Relaxed point defects in NbS3 (P-1)

Each is one defect in a periodic cell, named by the atoms that it adds and removes. Nearby atoms may have rearranged, and its site needn't be the most stable one. Unless it was free, the lattice is the bulk crystal's, which may come from another functional.

One S vacancy (Nb16S47), relaxed in HSE06+D3(BJ):
63
Lattice="-1.0987 6.6332 8.8595 0.0046 -13.3031 -0.022 7.5772 19.9144 17.7495" pbc="T T T"
Nb 0.648 -6.006 3.012
Nb 0.654 -8.964 3.142
Nb 0.657 -2.359 3.101
Nb 0.643 0.594 3.069
S 0.656 -4.227 4.814
S 0.648 2.413 4.851
S 0.666 -7.373 5.022
S 0.663 -0.824 5.029
S -0.798 -2.515 7.212
S -0.788 4.133 7.239
S 2.118 -2.517 7.255
S 2.102 4.14 7.263
S -0.736 -5.772 7.411
S -0.735 0.858 7.428
S 2.162 0.859 7.549
S 2.169 7.528 7.567
S 0.518 -0.948 10.193
S 3.407 -0.895 10.235
S 0.513 5.777 10.19
S 3.402 5.743 10.251
S -0.274 -4.175 10.442
S 0.547 2.475 10.421
S 3.513 2.498 10.425
S 3.359 9.148 10.501
Nb 4.455 0.631 11.857
Nb 4.46 4.297 11.949
Nb 4.427 7.283 11.87
Nb 4.433 10.946 11.959
S 2.003 0.743 12.694
S 1.983 7.404 12.699
S 2.009 4.188 12.87
S 1.986 10.837 12.883
S 4.453 2.41 13.668
S 4.433 9.062 13.679
S 4.451 5.868 13.846
S 4.445 12.519 13.853
Nb 2.005 2.309 14.594
Nb 1.991 8.958 14.613
Nb 2.006 5.972 14.68
Nb 2.001 12.635 14.701
S 3.017 4.11 16.079
S 3.002 10.763 16.096
S 5.881 10.768 16.114
S 5.888 17.419 16.138
S 3.058 7.502 16.292
S 3.065 14.162 16.302
S 5.947 7.506 16.422
S 5.946 14.136 16.423
S 4.305 5.731 19.013
S 4.299 12.398 19.023
S 7.202 12.312 19.141
S 7.196 19.057 19.148
S 4.419 9.125 19.335
S 4.266 15.774 19.279
S 7.224 15.766 19.332
S 5.779 14.021 21.574
S 5.798 20.703 21.566
S 5.81 10.806 21.729
S 5.783 17.472 21.746
Nb 5.78 15.59 23.471
Nb 5.791 19.257 23.549
Nb 5.789 22.24 23.499
Nb 5.794 12.612 23.558

Zr in place of one Nb atom (Nb15S48Zr, charge -1), loosely relaxed in r2SCAN+rVV10:
64
Lattice="-1.1456 6.7321 9.1206 -1.143 -6.777 9.1034 9.9891 6.7526 0.0023" pbc="T T T"
S 9.617 5.779 1.399
S 4.663 2.534 1.704
Zr 0.673 0.658 3.081
Nb 5.674 4.374 3.224
S 3.212 0.772 3.975
S 8.122 7.523 3.972
S 3.174 4.272 4.152
S 8.169 4.261 4.153
S 0.675 2.498 4.971
S 5.678 2.465 4.972
S 0.681 -0.79 5.141
S 5.666 5.964 5.148
Nb 3.167 2.358 5.896
Nb 8.171 2.357 5.905
Nb 8.166 9.11 5.893
Nb 3.166 -0.673 5.97
Nb 3.175 6.079 5.99
Nb 8.186 6.082 5.969
S -0.808 -2.563 7.421
S 2.178 -2.557 7.444
S -0.815 4.187 7.42
S 2.179 4.197 7.45
S 4.187 4.184 7.433
S 7.175 4.204 7.444
S 7.167 10.938 7.45
S -0.774 0.884 7.634
S 4.206 0.874 7.645
S 2.198 0.876 7.705
S 7.201 0.87 7.715
S 2.205 7.624 7.731
S 4.213 7.634 7.66
S 7.209 7.622 7.711
S 0.502 5.758 10.449
S 0.498 -0.892 10.502
S 5.494 -0.912 10.523
S 5.492 5.829 10.516
S 3.484 -0.931 10.573
S 3.482 5.84 10.6
S 8.478 5.855 10.576
S 0.538 -4.167 10.7
S 8.502 2.594 10.722
S 0.527 2.485 10.78
S 3.507 2.527 10.802
S 5.516 2.504 10.794
S 8.51 9.244 10.803
S 5.526 9.274 10.791
Nb -0.468 -2.391 12.298
Nb -0.471 0.626 12.252
Nb 4.508 0.628 12.253
Nb -0.468 4.325 12.316
Nb 4.526 4.351 12.335
Nb 4.533 7.384 12.263
S 2.02 0.744 13.098
S 7.025 7.498 13.103
S 2.027 4.242 13.27
S 7.021 4.247 13.257
S -0.468 2.43 14.091
S 4.515 2.441 14.08
S -0.466 -0.819 14.249
S 4.534 5.941 14.259
Nb 2.021 2.338 15.02
Nb 7.025 6.053 15.095
S 3.041 4.173 16.544
S -1.928 0.846 16.767

Zr in place of one Nb atom (Nb15S48Zr, charge +1), loosely relaxed in r2SCAN+rVV10:
64
Lattice="-1.1456 6.7321 9.1206 -1.143 -6.777 9.1034 9.9891 6.7526 0.0023" pbc="T T T"
S 9.618 5.837 1.566
S 4.642 2.55 1.699
Nb 0.663 0.734 3.133
Nb 5.672 4.371 3.215
S 3.157 0.784 3.975
S 8.158 7.536 3.982
S 8.167 4.244 4.165
S 3.203 4.253 4.157
S 0.667 2.431 5.03
S 5.667 2.463 4.972
S 0.669 -0.797 5.091
S 5.669 5.97 5.131
Nb 3.182 2.358 5.911
Nb 8.137 2.364 5.935
Nb 8.141 9.112 5.916
Nb 3.171 -0.671 5.972
Nb 3.166 6.09 5.961
Nb 8.159 6.076 5.977
S -0.811 4.208 7.41
S 2.165 4.212 7.429
S 4.171 4.203 7.422
S 7.17 10.962 7.448
S -0.829 -2.545 7.463
S 2.184 -2.544 7.464
S 7.153 4.207 7.463
S 7.185 0.835 7.705
S -0.799 0.871 7.651
S 2.197 0.874 7.707
S 4.203 0.872 7.655
S 2.195 7.618 7.716
S 4.201 7.608 7.667
S 7.182 7.618 7.712
S 5.485 -0.912 10.504
S 5.497 5.832 10.53
S 0.525 -4.311 10.649
S 3.478 -0.928 10.577
S 0.511 -0.798 10.639
S 0.5 5.822 10.637
S 3.489 5.837 10.568
S 8.476 2.447 10.688
S 0.515 2.58 10.658
S 8.464 5.949 10.694
S 8.484 9.338 10.688
S 3.501 2.518 10.798
S 5.506 2.521 10.777
S 5.501 9.267 10.773
Nb 4.511 0.637 12.238
Nb -0.483 0.909 12.245
Nb 4.515 7.392 12.247
Zr -0.472 -2.553 12.309
Nb 4.506 4.348 12.326
Nb -0.479 4.213 12.362
S 2.01 0.806 13.089
S 7.015 7.564 13.097
S 2.009 4.228 13.278
S 6.978 4.226 13.26
S 4.515 2.44 14.083
S -0.474 -0.77 14.162
S -0.477 2.461 14.18
S 4.515 5.948 14.241
Nb 2.044 2.34 15.044
Nb 7.02 6.061 15.061
S 3.044 4.181 16.547
S -1.941 0.83 16.762

Zr in place of one Nb atom (Nb15S48Zr, atomic moments summing to 0.8 μB), relaxed in r2SCAN+rVV10:
64
Lattice="-1.1456 6.7321 9.1206 -1.143 -6.777 9.1034 9.9891 6.7526 0.0023" pbc="T T T"
S 9.624 5.841 1.483
S 4.659 2.543 1.7
Nb 0.673 0.661 3.121
Nb 5.684 4.366 3.219
S 3.17 0.766 3.974
S 8.166 7.519 3.978
S 3.214 4.245 4.154
S 8.176 4.264 4.156
S 0.677 2.421 5.015
S 5.682 2.454 4.967
S 0.68 -0.786 5.13
S 5.677 5.964 5.137
Nb 3.186 2.35 5.905
Nb 8.165 2.356 5.906
Nb 8.152 9.101 5.908
Nb 3.181 -0.674 5.977
Nb 3.173 6.078 5.962
Nb 8.17 6.08 5.982
S -0.814 -2.558 7.44
S -0.806 4.192 7.409
S 2.174 4.198 7.429
S 4.18 4.194 7.427
S 7.168 4.193 7.448
S 7.177 10.954 7.446
S 2.184 -2.555 7.451
S 4.224 0.872 7.649
S 4.21 7.615 7.649
S 7.208 0.846 7.696
S -0.792 0.875 7.655
S 2.217 0.872 7.718
S 2.203 7.615 7.709
S 7.191 7.622 7.72
S 0.511 -0.853 10.537
S 5.488 -0.919 10.498
S 0.498 5.824 10.534
S 5.497 5.823 10.525
S 3.481 -0.938 10.586
S 3.489 5.83 10.575
S 8.469 5.889 10.615
S 0.539 -4.334 10.658
S 8.498 2.427 10.69
S 0.529 2.572 10.728
S 3.513 2.51 10.793
S 5.519 2.513 10.789
S 5.519 9.258 10.778
S 8.506 9.331 10.75
Nb 4.521 0.625 12.242
Nb -0.472 0.773 12.226
Zr -0.461 -2.543 12.287
Nb -0.467 4.342 12.339
Nb 4.517 4.343 12.33
Nb 4.523 7.38 12.25
S 2.022 0.769 13.081
S 7.024 7.525 13.084
S 2.023 4.244 13.271
S 6.987 4.219 13.258
S 4.516 2.432 14.078
S -0.468 2.466 14.113
S -0.463 -0.805 14.192
S 4.526 5.94 14.247
Nb 2.032 2.335 15.02
Nb 7.033 6.053 15.063
S 3.045 4.166 16.543
S -1.921 0.835 16.741
